Relaxed structures from a DFT study of V on Si's site at the 30° Shockley partial in Si (Fd-3m)

They can include metastable forms and reference structures, such as a clean host or a free molecule. Learned potentials proposed many of the starting structures, and made any amorphous part.

The defect in the perfect supercell (Si575V, charge -1, net moment 2 μB), relaxed in r2SCAN:
576
Lattice="20.0042 -18.8602 0 20.0042 18.8602 0 0 0 15.3993" pbc="T T T"
Si 20.004 -16.503 0
Si 22.226 -15.717 0
Si 15.558 -13.359 0
Si 22.227 -13.359 0.001
Si 17.781 -12.573 0
Si 24.449 -12.574 0
Si 11.113 -10.216 0
Si 17.782 -10.216 0
Si 24.451 -10.215 0
Si 13.336 -9.43 0
Si 20.004 -9.431 0
Si 13.336 -7.073 0
Si 20.003 -7.073 -0.001
Si 26.655 -7.068 0.015
Si 8.891 -6.286 0
Si 15.558 -6.287 0
Si 22.225 -6.287 0
Si 28.872 -6.293 0.002
Si 8.891 -3.929 0
Si 15.559 -3.93 0
Si 22.228 -3.93 0
Si 28.9 -3.933 -0.001
Si 4.444 -3.143 0
Si 11.113 -3.143 0
Si 17.782 -3.145 0
Si 24.451 -3.145 -0.001
Si 31.116 -3.12 0.002
Si 4.445 -0.786 0
Si 11.114 -0.785 0
Si 17.782 -0.788 0
Si 24.451 -0.787 0
Si 31.108 -0.771 0.015
Si 37.786 -0.787 -0.001
Si -0.001 -0.001 0.001
Si 6.667 0 0
Si 13.336 0.001 0
Si 20.005 -0.001 0
Si 26.674 -0.001 -0.001
Si 6.668 2.357 0
Si 13.336 2.358 -0.001
Si 20.004 2.357 0
Si 26.672 2.357 0
Si 33.34 2.356 0
Si 8.891 3.144 0
Si 15.56 3.142 0
Si 22.227 3.143 0
Si 28.894 3.145 0
Si 35.562 3.144 0
Si 8.892 5.5 -0.001
Si 15.558 5.499 -0.001
Si 22.226 5.501 0
Si 28.894 5.502 -0.001
Si 11.114 6.293 0
Si 17.78 6.288 0
Si 24.449 6.287 0
Si 31.117 6.287 0
Si 17.779 8.646 -0.001
Si 24.449 8.645 0
Si 13.347 9.418 0.017
Si 20.002 9.431 0
Si 26.671 9.431 0
Si 20.005 11.789 -0.001
Si 26.673 11.789 0
Si 15.573 12.567 0.017
Si 22.227 12.573 0
Si 22.226 14.931 -0.001
Si 17.775 15.714 0
Si 13.375 11.76 0.056
Si 18.891 -15.718 1.925
Si 18.892 -13.36 1.925
Si 25.562 -13.358 1.925
Si 14.447 -12.573 1.925
Si 21.114 -12.574 1.925
Si 14.447 -10.216 1.925
Si 21.115 -10.217 1.925
Si 27.786 -10.213 1.923
Si 10.002 -9.43 1.924
Si 16.67 -9.43 1.925
Si 23.337 -9.431 1.925
Si 10.003 -7.072 1.924
Si 16.669 -7.073 1.925
Si 23.326 -7.073 1.931
Si 30.009 -7.069 1.918
Si 12.224 -6.286 1.924
Si 18.892 -6.288 1.924
Si 25.543 -6.288 1.933
Si 32.237 -6.293 1.934
Si 5.556 -3.928 1.924
Si 12.225 -3.929 1.924
Si 18.894 -3.931 1.924
Si 25.561 -3.929 1.926
Si 32.226 -3.933 1.918
Si 7.779 -3.143 1.925
Si 14.447 -3.143 1.924
Si 21.116 -3.144 1.925
Si 27.786 -3.145 1.92
Si 34.449 -3.147 1.921
Si 1.112 -0.786 1.925
Si 7.78 -0.786 1.925
Si 14.448 -0.786 1.924
Si 21.116 -0.787 1.924
Si 27.783 -0.786 1.926
Si 34.449 -0.789 1.923
Si 3.334 0.001 1.925
Si 10.002 0 1.925
Si 16.671 -0.002 1.924
Si 23.339 -0.001 1.924
Si 30.001 0.017 1.933
Si 36.672 -0.002 1.924
Si 3.335 2.358 1.925
Si 10.002 2.357 1.925
Si 16.671 2.355 1.924
Si 23.338 2.357 1.924
Si 30.001 2.369 1.931
Si 36.673 2.356 1.925
Si 5.557 3.144 1.925
Si 12.225 3.144 1.925
Si 18.893 3.143 1.925
Si 25.561 3.143 1.925
Si 32.228 3.145 1.925
Si 12.226 5.5 1.924
Si 18.892 5.501 1.924
Si 25.561 5.501 1.924
Si 32.228 5.501 1.925
Si 7.781 6.289 1.924
Si 14.454 6.271 1.934
Si 21.115 6.287 1.925
Si 27.783 6.288 1.924
Si 14.451 8.622 1.931
Si 21.115 8.645 1.924
Si 27.783 8.646 1.924
Si 10.005 9.433 1.921
Si 16.669 9.431 1.925
Si 23.338 9.431 1.925
Si 16.692 11.791 1.931
Si 23.34 11.788 1.925
Si 18.909 12.572 1.934
Si 25.561 12.575 1.924
Si 18.893 14.93 1.924
Si 21.115 15.717 1.925
Si 20.004 -16.504 3.85
Si 22.226 -15.717 3.85
Si 15.557 -13.361 3.85
Si 22.227 -13.359 3.85
Si 17.78 -12.574 3.85
Si 24.45 -12.573 3.85
Si 11.113 -10.215 3.85
Si 17.78 -10.217 3.85
Si 24.451 -10.215 3.85
Si 13.335 -9.43 3.85
Si 26.674 -9.429 3.849
Si 13.335 -7.073 3.849
Si 26.671 -7.071 3.849
Si 8.892 -6.286 3.849
Si 15.556 -6.287 3.849
Si 28.897 -6.29 3.845
Si 8.891 -3.929 3.849
Si 15.558 -3.93 3.849
Si 28.896 -3.931 3.847
Si 35.56 -3.931 3.848
Si 4.446 -3.142 3.85
Si 11.114 -3.143 3.85
Si 17.782 -3.146 3.849
Si 31.121 -3.145 3.845
Si 4.446 -0.785 3.85
Si 11.114 -0.786 3.85
Si 17.783 -0.789 3.848
Si 31.115 -0.786 3.849
Si 37.784 -0.788 3.849
Si -0.001 -0.001 3.85
Si 6.669 0.001 3.85
Si 13.337 -0.001 3.85
Si 20.005 -0.001 3.849
Si 33.339 -0.002 3.849
Si 6.669 2.359 3.85
Si 13.337 2.356 3.85
Si 20.004 2.357 3.849
Si 33.339 2.356 3.85
Si 8.892 3.145 3.85
Si 22.227 3.143 3.849
Si 35.561 3.142 3.85
Si 8.892 5.503 3.849
Si 22.227 5.501 3.849
Si 11.115 6.289 3.849
Si 24.449 6.287 3.849
Si 31.117 6.288 3.85
Si 11.114 8.647 3.848
Si 17.781 8.645 3.849
Si 24.45 8.645 3.849
Si 13.339 9.431 3.847
Si 26.672 9.432 3.849
Si 26.675 11.789 3.848
Si 15.559 12.571 3.847
Si 22.228 14.931 3.85
Si 17.78 15.714 3.849
Si 20.003 -9.431 3.85
Si 19.998 -7.074 3.852
Si 22.218 -6.287 3.854
Si 22.226 -3.93 3.851
Si 24.45 -3.144 3.85
Si 24.449 -0.786 3.851
Si 26.672 0 3.85
Si 26.671 2.358 3.851
Si 15.562 3.135 3.854
Si 28.891 3.152 3.854
Si 15.563 5.489 3.856
Si 28.892 5.507 3.852
Si 17.783 6.286 3.851
Si 20.005 9.429 3.851
Si 13.33 11.791 3.857
Si 20.016 11.788 3.856
Si 22.235 12.574 3.854
Si 18.891 -15.718 5.775
Si 18.892 -13.36 5.774
Si 25.562 -13.358 5.775
Si 14.446 -12.574 5.775
Si 21.115 -12.574 5.775
Si 14.446 -10.217 5.774
Si 21.115 -10.216 5.774
Si 27.785 -10.213 5.774
Si 10.002 -9.429 5.775
Si 16.668 -9.431 5.775
Si 23.338 -9.43 5.775
Si 10.002 -7.072 5.775
Si 16.665 -7.073 5.775
Si 23.337 -7.072 5.775
Si 30.005 -7.07 5.775
Si 12.224 -6.286 5.775
Si 18.885 -6.288 5.775
Si 25.561 -6.288 5.775
Si 32.23 -6.288 5.774
Si 5.558 -3.928 5.774
Si 12.225 -3.929 5.775
Si 18.892 -3.93 5.775
Si 25.562 -3.929 5.775
Si 32.226 -3.93 5.774
Si 7.78 -3.142 5.775
Si 14.447 -3.144 5.775
Si 21.114 -3.144 5.775
Si 27.787 -3.146 5.775
Si 34.45 -3.147 5.775
Si 1.111 -0.786 5.774
Si 7.781 -0.785 5.774
Si 14.448 -0.787 5.775
Si 21.115 -0.786 5.774
Si 27.784 -0.788 5.774
Si 34.449 -0.788 5.774
Si 3.333 0 5.775
Si 10.003 0.001 5.775
Si 16.673 -0.007 5.775
Si 23.337 0 5.775
Si 30.006 0 5.774
Si 36.672 -0.002 5.775
Si 16.674 2.347 5.775
Si 3.334 2.358 5.774
Si 10.003 2.359 5.775
Si 23.337 2.358 5.775
Si 30.004 2.359 5.775
Si 36.673 2.355 5.774
Si 5.557 3.145 5.775
Si 12.226 3.144 5.775
Si 18.894 3.142 5.775
Si 25.56 3.144 5.775
Si 32.228 3.143 5.775
Si 12.226 5.502 5.775
Si 18.895 5.5 5.775
Si 25.56 5.502 5.774
Si 32.227 5.5 5.774
Si 7.781 6.289 5.775
Si 14.45 6.286 5.775
Si 21.117 6.286 5.775
Si 27.78 6.294 5.775
Si 14.446 8.645 5.775
Si 21.117 8.643 5.775
Si 27.782 8.649 5.774
Si 10.005 9.432 5.775
Si 16.67 9.43 5.775
Si 23.34 9.43 5.775
Si 16.669 11.789 5.775
Si 23.349 11.788 5.774
Si 18.894 12.572 5.774
Si 25.568 12.575 5.775
Si 18.892 14.93 5.774
Si 21.115 15.716 5.775
Si 20.004 -16.504 7.7
Si 22.226 -15.717 7.7
Si 15.557 -13.361 7.699
Si 22.227 -13.359 7.699
Si 17.78 -12.574 7.699
Si 24.45 -12.573 7.7
Si 11.113 -10.215 7.699
Si 17.78 -10.217 7.699
Si 24.451 -10.215 7.7
Si 13.335 -9.43 7.7
Si 20.003 -9.431 7.699
Si 26.674 -9.429 7.701
Si 13.335 -7.073 7.7
Si 19.998 -7.074 7.697
Si 26.671 -7.071 7.7
Si 8.892 -6.286 7.7
Si 15.556 -6.287 7.7
Si 22.218 -6.287 7.695
Si 28.897 -6.29 7.705
Si 8.891 -3.929 7.7
Si 15.558 -3.93 7.7
Si 22.226 -3.93 7.699
Si 28.896 -3.931 7.702
Si 35.56 -3.931 7.702
Si 4.446 -3.142 7.699
Si 11.114 -3.143 7.7
Si 17.782 -3.146 7.7
Si 24.45 -3.144 7.699
Si 31.121 -3.145 7.705
Si 4.446 -0.785 7.699
Si 11.114 -0.786 7.699
Si 17.783 -0.789 7.701
Si 24.449 -0.786 7.698
Si 31.115 -0.786 7.7
Si 37.784 -0.788 7.7
Si -0.001 -0.001 7.7
Si 6.669 0.001 7.699
Si 13.337 -0.001 7.699
Si 20.005 -0.001 7.7
Si 26.672 0 7.699
Si 33.339 -0.002 7.7
Si 6.669 2.359 7.699
Si 13.337 2.356 7.699
Si 20.005 2.357 7.7
Si 26.671 2.358 7.699
Si 33.339 2.356 7.7
Si 8.892 3.145 7.7
Si 15.562 3.135 7.696
Si 22.227 3.143 7.7
Si 35.561 3.142 7.7
Si 28.891 3.151 7.696
Si 8.892 5.503 7.7
Si 15.563 5.489 7.694
Si 22.227 5.501 7.7
Si 28.892 5.507 7.697
Si 11.115 6.289 7.7
Si 17.782 6.286 7.698
Si 24.449 6.287 7.7
Si 31.117 6.288 7.699
Si 11.114 8.647 7.702
Si 17.781 8.645 7.7
Si 24.45 8.645 7.7
Si 13.339 9.431 7.702
Si 20.005 9.429 7.698
Si 26.672 9.432 7.7
Si 13.33 11.791 7.691
Si 20.016 11.788 7.693
Si 26.675 11.789 7.701
Si 15.559 12.571 7.702
Si 22.235 12.574 7.696
Si 22.228 14.931 7.699
Si 17.78 15.714 7.7
Si 18.891 -15.718 9.624
Si 18.892 -13.36 9.624
Si 25.562 -13.358 9.624
Si 14.447 -12.573 9.624
Si 21.114 -12.574 9.624
Si 14.447 -10.216 9.624
Si 21.115 -10.217 9.624
Si 27.786 -10.213 9.626
Si 10.002 -9.43 9.625
Si 16.67 -9.43 9.624
Si 23.337 -9.431 9.624
Si 10.003 -7.072 9.625
Si 16.669 -7.073 9.624
Si 23.326 -7.073 9.618
Si 30.009 -7.069 9.631
Si 12.224 -6.286 9.625
Si 18.892 -6.288 9.625
Si 25.544 -6.288 9.616
Si 32.237 -6.293 9.615
Si 5.556 -3.928 9.625
Si 12.225 -3.929 9.625
Si 18.894 -3.931 9.625
Si 25.561 -3.929 9.623
Si 32.226 -3.933 9.631
Si 7.779 -3.143 9.624
Si 14.447 -3.143 9.625
Si 21.116 -3.144 9.624
Si 27.786 -3.145 9.629
Si 34.449 -3.147 9.628
Si 1.112 -0.786 9.624
Si 7.78 -0.786 9.624
Si 14.448 -0.786 9.625
Si 21.116 -0.787 9.625
Si 27.783 -0.786 9.623
Si 34.45 -0.789 9.626
Si 3.334 0.001 9.624
Si 10.002 0 9.624
Si 16.671 -0.002 9.625
Si 23.339 -0.001 9.625
Si 30.001 0.016 9.616
Si 36.672 -0.002 9.625
Si 3.335 2.358 9.624
Si 10.002 2.357 9.624
Si 16.671 2.355 9.625
Si 23.338 2.357 9.625
Si 30.001 2.369 9.618
Si 36.673 2.356 9.624
Si 5.557 3.144 9.624
Si 12.225 3.144 9.624
Si 18.893 3.143 9.625
Si 25.561 3.143 9.625
Si 32.228 3.145 9.624
Si 12.226 5.5 9.625
Si 18.892 5.501 9.625
Si 25.561 5.501 9.625
Si 32.228 5.501 9.624
Si 7.781 6.289 9.625
Si 14.454 6.271 9.615
Si 21.115 6.287 9.625
Si 27.783 6.288 9.625
Si 14.451 8.622 9.619
Si 21.115 8.645 9.625
Si 27.783 8.646 9.625
Si 10.005 9.433 9.628
Si 16.669 9.431 9.624
Si 23.338 9.431 9.624
Si 16.692 11.791 9.619
Si 23.34 11.788 9.624
Si 18.909 12.572 9.615
Si 25.561 12.575 9.625
Si 18.893 14.93 9.625
Si 21.115 15.717 9.624
Si 20.004 -16.503 11.549
Si 22.226 -15.717 11.549
Si 15.558 -13.359 11.549
Si 22.227 -13.359 11.549
Si 17.781 -12.573 11.549
Si 24.449 -12.574 11.549
Si 11.113 -10.216 11.549
Si 17.782 -10.216 11.549
Si 24.451 -10.215 11.549
Si 13.336 -9.43 11.549
Si 20.004 -9.431 11.549
Si 13.336 -7.073 11.55
Si 20.003 -7.073 11.55
Si 26.655 -7.068 11.534
Si 8.891 -6.286 11.549
Si 15.558 -6.287 11.549
Si 22.225 -6.287 11.549
Si 28.872 -6.293 11.547
Si 8.891 -3.929 11.549
Si 15.559 -3.93 11.549
Si 22.228 -3.93 11.549
Si 4.444 -3.143 11.549
Si 11.113 -3.143 11.549
Si 17.782 -3.145 11.549
Si 24.451 -3.145 11.55
Si 31.116 -3.12 11.547
Si 4.445 -0.786 11.549
Si 11.114 -0.785 11.549
Si 17.782 -0.788 11.549
Si 24.451 -0.787 11.549
Si 31.108 -0.771 11.534
Si 37.786 -0.787 11.55
Si -0.001 -0.001 11.549
Si 6.667 0 11.549
Si 13.336 0.001 11.55
Si 20.005 -0.001 11.549
Si 26.674 -0.001 11.55
Si 6.668 2.357 11.549
Si 13.336 2.358 11.55
Si 20.004 2.357 11.549
Si 26.672 2.357 11.549
Si 33.34 2.356 11.549
Si 8.891 3.144 11.549
Si 15.56 3.142 11.55
Si 22.227 3.143 11.549
Si 28.894 3.145 11.549
Si 35.562 3.144 11.549
Si 15.558 5.499 11.55
Si 22.226 5.501 11.549
Si 28.894 5.502 11.55
Si 11.114 6.293 11.549
Si 17.78 6.288 11.549
Si 24.449 6.287 11.549
Si 31.117 6.287 11.549
Si 24.449 8.645 11.549
Si 13.347 9.418 11.533
Si 20.002 9.431 11.549
Si 26.671 9.431 11.549
Si 13.374 11.76 11.494
Si 20.005 11.789 11.549
Si 26.673 11.789 11.549
Si 15.573 12.567 11.532
Si 22.227 12.573 11.549
Si 22.226 14.931 11.55
Si 17.775 15.714 11.549
Si 26.673 -9.429 11.551
Si 28.9 -3.933 11.55
Si 35.558 -3.934 11.553
Si 33.339 -0.001 11.551
Si 8.892 5.5 11.55
Si 11.116 8.649 11.553
Si 17.779 8.646 11.55
Si 18.897 -15.71 13.474
Si 18.896 -13.355 13.474
Si 25.553 -13.37 13.474
Si 14.447 -12.574 13.474
Si 21.118 -12.571 13.474
Si 14.447 -10.217 13.474
Si 21.118 -10.214 13.474
Si 27.777 -10.237 13.474
Si 10.002 -9.43 13.474
Si 16.67 -9.431 13.474
Si 23.34 -9.429 13.474
Si 29.986 -9.44 13.474
Si 10.002 -7.072 13.474
Si 16.669 -7.073 13.474
Si 23.34 -7.071 13.474
Si 29.932 -7.098 13.474
Si 12.224 -6.286 13.474
Si 18.891 -6.288 13.474
Si 25.562 -6.288 13.474
V 32.227 -6.286 13.475
Si 5.556 -3.928 13.474
Si 12.225 -3.929 13.474
Si 18.893 -3.93 13.474
Si 25.564 -3.93 13.474
Si 32.228 -3.851 13.474
Si 7.779 -3.143 13.474
Si 14.447 -3.143 13.474
Si 21.116 -3.144 13.474
Si 27.788 -3.146 13.474
Si 34.454 -3.121 13.474
Si 1.109 -0.789 13.474
Si 7.78 -0.785 13.474
Si 14.448 -0.786 13.474
Si 21.116 -0.787 13.474
Si 27.785 -0.788 13.474
Si 34.469 -0.772 13.474
Si 3.33 -0.004 13.474
Si 10.002 0.001 13.474
Si 16.671 -0.002 13.474
Si 23.34 -0.001 13.474
Si 30.008 0 13.474
Si 36.683 0.015 13.474
Si 3.33 2.353 13.474
Si 10.003 2.359 13.474
Si 16.671 2.355 13.474
Si 23.338 2.357 13.474
Si 30.005 2.357 13.474
Si 36.681 2.368 13.474
Si 5.551 3.136 13.474
Si 12.225 3.147 13.474
Si 18.893 3.143 13.474
Si 25.561 3.143 13.474
Si 32.228 3.142 13.474
Si 12.225 5.505 13.474
Si 18.892 5.501 13.474
Si 25.56 5.501 13.474
Si 32.228 5.5 13.474
Si 7.768 6.272 13.474
Si 14.449 6.291 13.474
Si 21.115 6.287 13.474
Si 27.782 6.289 13.474
Si 14.443 8.647 13.474
Si 21.114 8.645 13.474
Si 27.783 8.646 13.474
Si 16.666 9.432 13.474
Si 23.337 9.43 13.474
Si 16.665 11.79 13.474
Si 23.339 11.788 13.474
Si 18.888 12.57 13.474
Si 25.561 12.574 13.474
Si 18.888 14.928 13.474
Si 21.11 15.714 13.474
Si 26.673 -9.429 15.398
Si 35.558 -3.933 15.395
Si 33.339 -0.001 15.397
Si 11.116 8.649 15.395
